Relaxed surfaces of WSe4Cl4Ni2Mo (P-6m2)

Miller indices refer to the conventional cell with roughly a = 3.4 Å, c = 24.8 Å. A slab's termination, or an adsorbate's site, needn't be the most stable one. Unless it was free, the lattice is the bulk crystal's, which may come from another functional.

A (0001) slab (4 Cl, 1 Mo, 2 Ni, 4 Se and 1 W atoms, net moment 4 μB), relaxed in r2SCAN+rVV10 with the first 6 atoms held:
12
Lattice="3.3548 0 0 -1.6774 2.9054 0 0 0 36.3559" pbc="T T F"
Se 0 0 13.289
W 0 1.937 14.934
Se 0 0 16.58
Cl 0 1.937 19.786
Ni 0 0 21.142
Cl 1.677 0.968 22.499
Cl 1.677 0.968 7.345
Ni 0 0 8.703
Cl 0 1.937 10.061
Se 0 0 25.713
Mo 1.677 0.968 27.353
Se 0 0 28.993

A (1 1 -2 16) slab (40 Cl, 10 Mo, 20 Ni, 40 Se and 10 W atoms, net moment 35.9 μB), relaxed in r2SCAN+rVV10:
120
Lattice="5.8107 0 0 0 36.5581 0 0 0 27.4067" pbc="T T F"
Se 0.652 15.863 6.495
Cl 4.014 7.121 7.399
Cl 1.809 25.415 7.447
Se 5.743 33.779 7.426
Cl 1.014 5.64 8.529
Ni 0.015 7.714 8.525
Cl 4.807 23.932 8.577
Ni 5.808 26.003 8.574
Se 2.825 32.689 8.569
Se 3.104 14.426 8.705
W 1.044 15.885 8.729
Mo 4.139 34.831 8.889
Cl 1.821 8.795 9.229
Cl 4.002 27.083 9.276
Ni 2.917 6.683 9.46
Se 5.575 17.811 9.545
Ni 2.905 24.972 9.511
Se 0.129 13.433 9.633
Cl 3.883 4.448 9.729
Se 5.777 31.528 9.725
Se 0.164 36.24 9.739
Cl 1.938 22.743 9.77
Mo 0.982 33.867 9.811
W 4.757 15.636 10.198
Cl 4.817 7.525 10.585
Cl 1.003 25.813 10.634
Ni 0.01 5.319 10.712
Se 2.606 16.825 10.735
Ni 0 23.609 10.758
Se 2.889 30.295 10.818
Cl 0.968 3.144 10.923
Se 2.967 12.083 10.865
Mo 3.838 32.634 10.925
Cl 4.852 21.433 10.962
W 1.964 14.378 11.082
Se 2.881 35.004 11.057
Cl 1.945 6.244 11.652
Cl 3.876 24.536 11.708
Ni 2.912 4.074 11.882
Se 0.046 10.888 11.892
Ni 2.906 22.367 11.92
Se 5.8 29.089 11.929
Mo 0.969 31.413 12.047
Cl 3.864 1.888 12.11
W 4.882 13.22 12.094
Se 5.795 33.741 12.131
Cl 1.949 20.187 12.153
Se 0.029 15.54 12.405
Cl 4.864 4.966 12.875
Cl 0.96 23.264 12.916
Se 2.93 9.617 12.979
Se 2.895 27.871 13.034
Ni 0.004 2.788 13.089
Ni 0.001 21.088 13.127
Mo 3.868 30.202 13.147
W 1.973 11.947 13.181
Cl 0.958 0.616 13.316
Se 2.895 32.533 13.265
Se 2.957 14.279 13.389
Cl 4.855 18.911 13.351
Se 0.051 8.348 14.017
Cl 1.949 3.716 14.056
Cl 3.863 22.01 14.091
Se 5.8 26.652 14.141
W 4.879 10.68 14.225
Ni 2.906 1.539 14.28
Ni 2.91 19.838 14.318
Mo 0.963 28.983 14.26
Se 0.024 13.009 14.428
Se 5.8 31.314 14.373
Cl 1.959 17.661 14.532
Cl 3.865 35.92 14.49
Se 2.935 7.087 15.002
Cl 4.854 2.439 15.254
W 1.977 9.407 15.313
Cl 0.958 20.738 15.297
Se 2.889 25.443 15.276
Mo 3.874 27.771 15.36
Ni 0.001 0.259 15.487
Se 2.951 11.739 15.515
Ni 0.007 18.552 15.525
Se 2.894 30.095 15.477
Cl 0.971 34.648 15.699
Cl 4.851 16.382 15.755
W 4.869 8.248 16.325
Se 5.786 24.18 16.35
Cl 1.947 1.193 16.445
Se 0.061 10.543 16.542
Cl 3.873 19.482 16.484
Mo 0.933 26.551 16.482
Se 5.795 28.89 16.589
Ni 2.905 35.575 16.649
Se 5.512 5.802 16.672
Ni 2.915 17.308 16.695
Cl 1.912 15.102 16.822
Cl 3.908 33.372 16.773
W 1.852 6.991 17.209
Mo 3.887 25.317 17.595
Cl 4.843 36.441 17.637
Cl 0.977 18.179 17.678
Se 3.069 22.944 17.668
Se 2.872 27.657 17.682
Se 3.034 9.193 17.774
Se 2.67 4.815 17.861
Ni 0.012 15.944 17.947
Ni 0 34.212 17.896
Cl 1.096 32.101 18.13
Cl 4.727 13.832 18.177
Mo 1.233 24.353 18.517
W 3.949 6.742 18.677
Se 0.199 8.2 18.702
Se 5.73 26.496 18.838
Ni 2.903 33.181 18.833
Cl 1.901 35.252 18.83
Ni 2.92 14.913 18.882
Cl 3.919 16.986 18.877
Cl 1.108 15.506 20.008
Se 2.838 25.405 19.981
Cl 4.714 33.77 19.96
Se 3.557 6.763 20.912

A (1 0 -1 10) slab (24 Cl, 6 Mo, 12 Ni, 24 Se and 6 W atoms, net moment 25.3 μB), relaxed in r2SCAN+rVV10 with the first 31 atoms held:
72
Lattice="3.3548 0 0 0 38.2138 0 0 0 28.0296" pbc="T T F"
Ni 0 3.256 11.45
Ni 1.677 22.366 11.454
Cl 0 0.903 11.677
Se 1.677 14.984 11.759
Mo 0 31.55 11.767
Se 0 34.088 11.755
Cl 0 23.983 11.856
Cl 1.677 18.54 12.939
Se 1.677 8.429 13.032
W 1.677 10.97 13.025
Se 0 27.539 13.036
Cl 1.677 3.401 13.111
Ni 1.677 1.047 13.337
Ni 0 20.157 13.341
Se 0 12.775 13.647
Se 1.677 31.879 13.643
Cl 1.677 36.907 13.565
Cl 1.677 21.774 13.743
Mo 1.677 29.341 13.654
Cl 0 16.331 14.826
Se 0 6.22 14.919
W 0 8.761 14.912
Se 1.677 25.33 14.923
Cl 0 1.192 14.998
Ni 1.677 17.948 15.228
Ni 0 37.052 15.225
Se 1.677 10.567 15.534
Mo 0 27.132 15.541
Se 0 29.67 15.53
Cl 0 34.698 15.452
Cl 0 19.565 15.63
Se 1.677 33.976 7.267
Se 0 15.03 7.403
Cl 0 5.834 7.997
Mo 0 35.555 8.239
Cl 1.677 23.099 9.129
Se 1.677 12.737 9.273
W 1.677 15.246 9.272
Se 0 31.9 9.274
Ni 1.677 5.504 9.5
Ni 0 24.719 9.643
Se 0 17.086 9.693
Cl 1.677 26.269 9.665
Cl 1.677 3.169 9.765
Mo 1.677 33.721 9.87
Se 1.677 36.336 9.917
Cl 0 20.764 11.035
W 0 13.152 11.142
Cl 0 5.667 11.197
Se 0 10.612 11.154
Se 1.677 29.741 11.153
Cl 1.677 14.005 16.695
Se 1.677 3.79 16.864
W 1.677 6.543 16.859
Cl 1.677 37.136 16.912
Se 0 23.205 17.02
Ni 0 15.626 17.127
Ni 1.677 34.742 17.137
Cl 1.677 32.351 17.323
Se 0 8.421 17.421
Mo 1.677 25.037 17.404
Se 1.677 27.544 17.411
Cl 1.677 17.247 17.528
W 0 5.005 18.246
Cl 0 34.802 18.815
Cl 0 11.731 18.917
Ni 1.677 13.282 18.923
Ni 0 32.461 19.024
Se 0 25.182 19.262
Cl 0 14.902 19.433
Se 1.677 6.235 19.615
Cl 1.677 32.087 20.516

A (10-12) slab (16 Cl, 4 Mo, 8 Ni, 16 Se and 4 W atoms, net moment 14.9 μB), relaxed in r2SCAN+rVV10 with the first 18 atoms held:
48
Lattice="3.3548 0 0 0 25.494 0 0 0 25.7309" pbc="T T F"
Cl 0 5.599 10.818
W 0 23.287 10.98
Ni 1.677 4.058 11.452
Ni 0 16.801 11.451
Mo 0 10.319 11.923
Cl 0 2.517 12.086
Se 1.677 8.501 12.492
Se 0 21.243 12.491
Cl 1.677 17.9 12.703
Cl 0 15.038 13.028
Se 1.677 11.695 13.24
Se 0 24.447 13.241
Cl 1.677 4.937 13.647
W 1.677 22.624 13.809
Ni 0 3.396 14.281
Ni 1.677 16.138 14.28
Mo 1.677 9.657 14.752
Cl 1.677 1.854 14.915
Se 0 24.905 6.95
Se 1.677 11.49 7.034
Cl 0 16.728 7.146
Cl 1.677 6.111 7.693
Ni 1.677 17.39 8.532
W 1.677 23.968 8.466
Ni 0 4.865 8.599
Cl 1.677 3.242 9.158
Mo 1.677 10.949 9.233
Se 0 9.117 9.628
Se 1.677 21.853 9.658
Cl 0 18.562 9.782
Cl 1.677 15.715 10.159
Se 0 12.408 10.404
Se 1.677 25.214 10.485
Se 0 7.749 15.256
Se 1.677 20.516 15.314
Cl 0 17.23 15.574
Cl 1.677 14.384 15.947
Se 0 11.068 16.098
Se 1.677 23.851 16.101
W 0 22.009 16.443
Cl 0 4.204 16.575
Ni 1.677 2.591 17.136
Ni 0 15.548 17.196
Mo 0 8.965 17.291
Cl 0 1.331 18.033
Cl 1.677 16.222 18.58
Se 0 21.477 18.627
Se 1.677 8.025 18.8

A (10-12) slab (16 Cl, 4 Mo, 8 Ni, 16 Se and 4 W atoms, net moment 16.1 μB), relaxed in r2SCAN+rVV10 with the first 18 atoms held:
48
Lattice="3.3548 0 0 0 25.494 0 0 0 25.7309" pbc="T T F"
Cl 0 5.599 10.818
W 0 23.287 10.98
Ni 1.677 4.058 11.452
Ni 0 16.801 11.451
Mo 0 10.319 11.923
Cl 0 2.517 12.086
Se 1.677 8.501 12.492
Se 0 21.243 12.491
Cl 1.677 17.9 12.703
Cl 0 15.038 13.028
Se 1.677 11.695 13.24
Se 0 24.447 13.241
Cl 1.677 4.937 13.647
W 1.677 22.624 13.809
Ni 0 3.396 14.281
Ni 1.677 16.138 14.28
Mo 1.677 9.657 14.752
Cl 1.677 1.854 14.915
Se 1.677 11.487 7.047
Se 0 24.909 6.95
Cl 0 16.724 7.146
Cl 1.677 6.111 7.693
Ni 1.677 17.388 8.532
W 1.677 23.97 8.464
Ni 0 4.863 8.598
Cl 1.677 3.241 9.158
Mo 1.677 10.947 9.24
Se 0 9.113 9.627
Se 1.677 21.854 9.656
Cl 0 18.56 9.782
Cl 1.677 15.713 10.16
Se 0 12.411 10.405
Se 1.677 25.214 10.482
Se 0 7.763 15.268
Se 1.677 20.517 15.315
Cl 0 17.232 15.571
Cl 1.677 14.388 15.95
Se 0 11.078 16.104
Se 1.677 23.852 16.1
W 0 22.01 16.444
Cl 0 4.203 16.578
Ni 1.677 2.589 17.137
Ni 0 15.554 17.199
Mo 0 8.99 17.318
Cl 0 1.327 18.032
Cl 1.677 16.231 18.58
Se 0 21.479 18.632
Se 1.677 8.24 18.903
